Relaxed surfaces of MgCuInTe3 (I-42d)

Miller indices refer to the conventional cell with roughly a = 6.3 Å, c = 37.9 Å. A slab's termination, or an adsorbate's site, needn't be the most stable one. Unless it was free, the lattice is the bulk crystal's, which may come from another functional.

A (110) slab (12 Cu, 12 In, 12 Mg and 36 Te atoms), relaxed in r2SCAN:
72
Lattice="8.917 0 0 -4.4585 18.99 0 0 0 25.7674" pbc="T T F"
Te 6.671 1.778 7.007
Te 2.196 1.674 7.133
Te 2.366 7.79 7.067
Te 6.549 7.829 7.094
Te 2.149 14.247 7.22
Te -1.991 14.336 7.151
Mg 4.537 0.424 7.86
Mg 8.787 0.412 7.893
In -0.004 6.646 7.878
Cu 4.456 6.661 7.938
Cu 0.017 13.088 7.982
In 4.624 13.168 7.966
Cu 6.672 2.916 9.316
Te 4.652 4.626 9.433
Mg 2.279 9.367 9.361
Mg 6.667 9.38 9.397
Cu -2.272 15.545 9.402
In 2.244 3.164 9.503
Te 0.02 11.027 9.464
In 2.148 15.766 9.584
Te 4.582 17.219 9.574
Te -0.232 17.262 9.564
Te -0.203 4.565 9.709
Te 4.47 11.052 9.757
Te 6.685 1.541 11.565
Te -2.351 14.162 11.618
Cu -0.017 6.186 11.727
Te 2.097 7.736 11.665
Te 6.818 7.763 11.703
In 4.467 6.195 11.773
In 0.007 12.585 11.829
Cu 4.456 12.669 11.819
Mg -0.026 18.899 11.831
Mg 4.459 18.864 11.849
Te 2.21 1.598 11.878
Te 2.351 14.185 11.929
Te 0.122 4.69 13.839
In 6.694 3.09 13.938
Cu 2.226 3.174 13.948
Mg 2.23 9.369 13.919
Mg 6.662 9.404 13.936
Te 4.439 11.093 13.889
In -2.221 15.69 13.994
Cu 2.213 15.681 14.041
Te 4.337 4.667 14.15
Te 4.326 17.23 14.103
Te 0.13 17.258 14.064
Te -0.003 11.036 14.203
Te 2.241 1.557 16.01
Te 2.026 14.06 16.058
In -0.081 6.271 16.184
Te 2.353 7.724 16.193
Te 6.456 7.767 16.203
Te 6.708 1.532 16.303
In 4.473 12.659 16.264
Te -2.035 14.121 16.335
Cu 4.416 6.05 16.365
Mg -4.409 18.862 16.406
Mg -0.021 18.875 16.37
Cu -0.016 12.411 16.452
Cu 6.705 3.593 17.785
In 2.395 3.673 17.802
Cu -2.232 16.156 17.83
Mg -2.151 9.919 17.908
Mg 2.099 9.907 17.874
In 2.225 16.141 17.889
Te -0.08 4.752 18.547
Te 4.697 4.841 18.616
Te 4.426 11.169 18.634
Te -0.138 17.324 18.673
Te 4.596 17.285 18.7
Te -0.017 11.273 18.761

A (105) slab (12 Cu, 12 In, 12 Mg and 36 Te atoms), relaxed in r2SCAN with the first 30 atoms held:
72
Lattice="6.3053 0 0 -3.1526 24.6799 0 0 0 28.7561" pbc="T T F"
Te -1.476 14.825 11.585
Mg 3.153 12.598 11.658
Te 4.631 10.244 11.883
Cu 3.153 8.101 12.022
Te 4.533 5.925 12.264
Cu 3.153 3.749 12.506
Te 4.631 1.605 12.645
Te 1.677 21.704 12.943
Mg 0 23.931 12.87
In 0 19.452 13.25
Te 1.576 17.133 13.628
Cu 0 15.082 13.719
Te 1.476 12.937 13.86
Mg 0 10.585 14.083
Te 1.675 8.359 14.154
In 0 6.105 14.463
Te 1.772 3.911 14.69
In 0 1.717 14.917
Te -1.478 24.143 15.226
Mg 3.153 21.918 15.296
Te -1.677 19.565 15.52
Cu 3.153 17.42 15.66
Te -1.576 15.37 15.752
In 3.153 13.05 16.13
Te 4.83 10.798 16.437
Mg 3.153 8.571 16.509
Te 4.631 6.217 16.734
Cu 3.153 4.074 16.873
Te 4.533 1.898 17.116
Cu 0 24.402 17.358
Te 4.861 9.789 7.11
Te 4.843 5.596 7.612
Te 4.83 1.03 8.012
Cu 3.247 11.263 8.115
Cu 3.675 7.802 8.154
Te 1.759 21.087 8.479
Mg 3.557 3.416 8.576
Te 1.78 17.062 8.798
In 0.481 23.402 9
Te 1.515 12.416 9.373
In -0.126 10.037 9.527
Cu 0.492 19.159 9.467
Mg 0.389 14.926 9.612
Te 1.793 7.96 9.847
In -0.046 5.824 9.994
Mg -0.013 1.27 10.394
Te 1.587 3.526 10.437
Cu 3.024 21.412 10.697
Te -1.72 23.561 10.694
Te -1.564 19.429 10.909
In 3.143 17.118 11.241
Te 1.436 22.234 17.478
Te 1.596 17.611 17.739
Mg -0.021 19.848 17.772
In -0.056 15.317 18.163
Te 1.586 13.051 18.477
Te 1.436 8.934 18.688
Cu -0.134 11.071 18.685
Te 1.598 4.287 18.941
Mg -0.001 6.539 18.99
In -2.68 22.387 19.166
In -0.06 1.999 19.412
Mg 3.559 17.71 19.606
Te -1.228 24.631 19.664
Cu 3.63 13.372 19.926
Te -1.468 20.102 20.164
In 3.642 9.11 20.378
Te -1.464 15.527 20.554
Mg 3.591 4.373 20.813
Te -1.4 11.439 20.895
Te 4.828 6.798 21.356
Te 4.758 2.13 21.686

A (106) slab (20 Cu, 20 In, 20 Mg and 60 Te atoms), relaxed in r2SCAN:
120
Lattice="6.3053 0 0 0 53.607 0 0 0 23.5523" pbc="T T F"
Te 1.447 11.056 7.013
Te 1.531 51.286 6.985
Te 1.742 2.216 7.146
Te 1.577 24.605 7.097
Te 1.621 29.204 7.133
Te 1.662 37.926 7.113
Te 1.698 42.557 7.125
Te 1.525 6.778 7.185
Te 1.711 15.616 7.165
Te 1.665 20.058 7.178
Te 1.708 33.305 7.195
Te 1.471 46.876 7.164
Mg 0.25 13.346 7.747
In 0.099 17.765 7.722
Cu 0.517 49.112 7.799
Mg 0.323 53.525 7.79
Cu 0.397 8.931 7.866
Mg 0.318 26.976 7.886
Mg 0.425 40.285 7.888
Cu 0.501 44.671 7.877
In 0.341 4.383 7.972
In 0.325 22.321 7.999
Cu 0.411 31.3 7.962
In 0.449 35.573 7.954
Mg 2.876 11.171 9.327
Te 4.766 49.17 9.321
Mg 2.979 51.305 9.291
Te 4.669 9.021 9.374
Te 4.388 13.572 9.446
Te 4.664 31.493 9.416
Cu 2.943 33.496 9.449
In 3.089 46.877 9.387
Te 4.482 0.129 9.5
Cu 2.895 2.209 9.471
In 3.082 6.715 9.53
Cu 2.822 15.686 9.506
Cu 2.879 20.02 9.473
Mg 3.039 24.635 9.511
Mg 3.142 37.985 9.502
In 3.116 42.569 9.524
Te 4.31 17.847 9.582
Te 4.421 22.168 9.642
In 3.004 29.233 9.556
Te 4.937 44.713 9.578
Te 4.519 4.277 9.743
Te 4.64 26.86 9.719
Te 4.566 35.576 9.658
Te 4.741 40.23 9.728
Te 1.44 2.333 11.625
Mg 6.251 49.129 11.637
Cu 6.193 4.4 11.725
Mg 6.165 8.955 11.677
In 6.06 13.427 11.72
Te 1.522 20.106 11.699
Te 1.351 24.711 11.748
Te 1.645 33.54 11.734
Te 1.351 6.594 11.804
Te 1.538 15.653 11.776
In 6.06 17.879 11.832
Cu 6.193 26.905 11.827
In 6.168 31.366 11.793
Te 1.508 38.091 11.759
Cu 0.023 40.24 11.794
Te 1.379 42.456 11.776
Cu 0.023 44.672 11.758
Te 1.508 46.822 11.793
Te 1.645 51.373 11.818
In 6.168 53.546 11.76
Te 1.522 11.199 11.853
Mg 6.165 22.35 11.875
Te 1.44 28.973 11.927
Mg 6.251 35.784 11.916
Te 4.64 4.445 13.833
Te 4.519 27.029 13.809
Te 4.741 44.683 13.825
Te 4.421 9.137 13.91
Te 4.566 49.336 13.895
In 3.004 2.072 13.996
Mg 3.039 6.671 14.041
Te 4.31 13.458 13.97
Cu 2.822 15.62 14.046
In 3.082 24.591 14.022
Te 4.937 40.199 13.974
In 3.116 42.343 14.028
Cu 2.879 11.286 14.08
Te 4.388 17.734 14.106
Cu 2.895 29.096 14.081
Te 4.482 31.177 14.052
Mg 3.142 46.928 14.05
Cu 2.943 51.417 14.104
Te 4.664 53.42 14.136
Mg 2.876 20.135 14.226
Te 4.669 22.285 14.178
Te 4.766 35.743 14.232
In 3.089 38.036 14.165
Mg 2.979 33.608 14.261
Cu 0.411 0.005 15.59
In 0.325 8.985 15.553
In 0.341 26.923 15.58
In 0.449 49.34 15.598
Mg 0.318 4.33 15.666
Cu 0.397 22.375 15.686
Cu 0.501 40.242 15.676
Mg 0.425 44.628 15.664
In 0.099 13.541 15.83
Mg 0.25 17.959 15.806
Mg 0.323 31.388 15.762
Cu 0.517 35.8 15.753
Te 1.621 2.102 16.419
Te 1.665 11.248 16.375
Te 1.711 15.689 16.388
Te 1.525 24.528 16.367
Te 1.742 29.09 16.406
Te 1.471 38.037 16.388
Te 1.698 42.356 16.427
Te 1.662 46.986 16.439
Te 1.708 51.608 16.357
Te 1.577 6.701 16.455
Te 1.447 20.249 16.539
Te 1.531 33.627 16.567

A (112) slab (12 Cu, 12 In, 12 Mg and 36 Te atoms), relaxed in r2SCAN with the first 32 atoms held:
72
Lattice="8.917 0 0 0 19.5063 0 0 0 27.8794" pbc="T T F"
Mg 2.229 8.734 11.51
Mg 6.688 8.734 11.51
Mg 0 18.487 11.51
Mg 4.459 18.487 11.51
Te 2.228 0.636 11.755
Te 4.46 10.389 11.755
Te 6.689 0.572 12.028
Te 8.915 10.325 12.028
In 0 5.105 12.948
Cu 4.459 5.082 12.943
Cu 2.229 14.835 12.943
In 6.688 14.858 12.948
Te 2.37 6.601 13.301
Te 6.547 6.602 13.298
Te 0.141 16.355 13.298
Te 4.318 16.354 13.301
In 2.229 1.591 14.413
Cu 6.688 1.614 14.419
In 4.459 11.344 14.413
Cu 0 11.367 14.419
Te 4.597 3.125 14.631
Te 2.091 12.878 14.631
Te 8.778 3.062 14.901
Te 6.826 12.815 14.901
Mg 2.229 7.715 15.851
Mg 6.688 7.715 15.851
Mg 0 17.468 15.851
Mg 4.459 17.468 15.851
Te 0.002 9.37 16.095
Te 6.686 19.123 16.095
Te 4.457 9.306 16.369
Te 2.231 19.059 16.369
Te 2.245 1.942 7.353
Te 6.691 1.883 7.406
In 2.243 15.649 7.623
Mg 0.078 0.44 7.866
Mg 4.401 0.429 7.889
Te 2.106 7.786 8.881
Te 6.831 7.767 8.878
Te 0.056 17.442 8.935
Te 4.46 17.414 8.939
In 4.467 6.436 9.327
Cu 6.724 16.4 9.26
Cu 0.008 6.453 9.391
Cu 2.232 2.47 9.863
In 6.72 2.653 10.086
Te 6.601 13.999 10.208
Te 0.206 4.115 10.331
Te 2.466 14.122 10.42
Te 4.276 3.982 10.614
In 0.156 12.712 10.668
Cu 4.484 12.688 10.716
Cu 6.629 14.006 17.239
In 4.415 4.177 17.275
In 2.229 14.024 17.26
Cu 8.91 3.942 17.365
Te 2.053 5.644 17.712
Te 6.845 5.591 17.665
Te 8.747 15.413 17.783
Te 4.574 15.477 17.789
Cu 2.255 1.229 18.264
In 6.855 1.265 18.316
Cu 4.533 10.562 18.714
In 8.882 10.645 18.678
Te 6.534 12.155 19.049
Te 2.396 11.992 19.189
Te 4.386 2.178 19.26
Te 0.24 2.28 19.314
Mg 6.706 7.481 19.689
Mg 2.401 7.62 19.654
Te 0.066 8.617 20.669
Te 4.593 8.833 20.659

A (112) slab (12 Cu, 12 In, 12 Mg and 36 Te atoms), relaxed in r2SCAN with the first 32 atoms held:
72
Lattice="8.917 0 0 0 19.5063 0 0 0 27.8794" pbc="T T F"
Mg 2.229 8.734 11.51
Mg 6.688 8.734 11.51
Mg 0 18.487 11.51
Mg 4.459 18.487 11.51
Te 2.228 0.636 11.755
Te 4.46 10.389 11.755
Te 6.689 0.572 12.028
Te 8.915 10.325 12.028
In 0 5.105 12.948
Cu 4.459 5.082 12.943
Cu 2.229 14.835 12.943
In 6.688 14.858 12.948
Te 2.37 6.601 13.301
Te 6.547 6.602 13.298
Te 0.141 16.355 13.298
Te 4.318 16.354 13.301
In 2.229 1.591 14.413
Cu 6.688 1.614 14.419
In 4.459 11.344 14.413
Cu 0 11.367 14.419
Te 4.597 3.125 14.631
Te 2.091 12.878 14.631
Te 8.778 3.062 14.901
Te 6.826 12.815 14.901
Mg 2.229 7.715 15.851
Mg 6.688 7.715 15.851
Mg 0 17.468 15.851
Mg 4.459 17.468 15.851
Te 0.002 9.37 16.095
Te 6.686 19.123 16.095
Te 4.457 9.306 16.369
Te 2.231 19.059 16.369
Te 2.244 1.945 7.351
Te 6.689 1.888 7.406
In 2.243 15.652 7.633
Mg 0.076 0.444 7.866
Mg 4.4 0.434 7.889
Te 2.104 7.788 8.881
Te 6.832 7.766 8.879
Te 0.054 17.444 8.932
Te 4.462 17.418 8.937
In 4.466 6.438 9.328
Cu 6.724 16.4 9.259
Cu 0.009 6.452 9.392
Cu 2.231 2.468 9.862
In 6.718 2.655 10.088
Te 6.601 14 10.207
Te 0.206 4.114 10.332
Te 2.469 14.12 10.421
Te 4.273 3.984 10.614
In 0.156 12.714 10.669
Cu 4.487 12.686 10.715
Cu 6.627 14.004 17.238
In 4.407 4.175 17.275
In 2.223 14.026 17.268
Cu 8.9 3.931 17.37
Te 2.035 5.63 17.693
Te 6.836 5.586 17.662
Te 8.744 15.417 17.753
Te 4.567 15.473 17.778
Cu 2.248 1.226 18.266
In 6.844 1.259 18.319
Cu 4.475 10.501 18.746
In 8.863 10.628 18.687
Te 6.485 12.094 18.973
Te 2.365 11.979 19.188
Te 4.376 2.177 19.263
Te 0.231 2.27 19.319
Mg 6.656 7.461 19.702
Mg 2.341 7.568 19.677
Te 0.016 8.596 20.674
Te 4.528 8.764 20.686
